Relaxed structures from a DFT study of gaseous AsH2Cl; name: chloroarsine

They can include metastable forms and fragments. An ion may have rearranged or come apart. Learned potentials proposed many of the starting structures.

The neutral form of AsH2Cl (1 As, 1 Cl and 2 H atoms, singlet), relaxed in ωB97X-D3(BJ):
4
pbc="F F F"
As -0.338 -0.61 -0.117
H -1.083 0.441 0.687
H -0.199 0.328 -1.303
Cl 1.619 -0.16 0.732

The cation of AsH2Cl (1 As, 1 Cl and 2 H atoms, charge +1, doublet), relaxed in ωB97X-D3(BJ):
4
pbc="F F F"
As -0.235 -0.37 -0.09
H -1.221 0.35 0.786
H -0.171 0.235 -1.464
Cl 1.626 -0.214 0.769

The anion of AsH2Cl (1 As, 1 Cl and 2 H atoms, charge -1, doublet), relaxed in ωB97X-D3(BJ):
4
pbc="F F F"
As -0.696 -0.561 -0.299
H -1.072 0.522 0.697
H -0.17 0.458 -1.295
Cl 1.938 -0.419 0.896
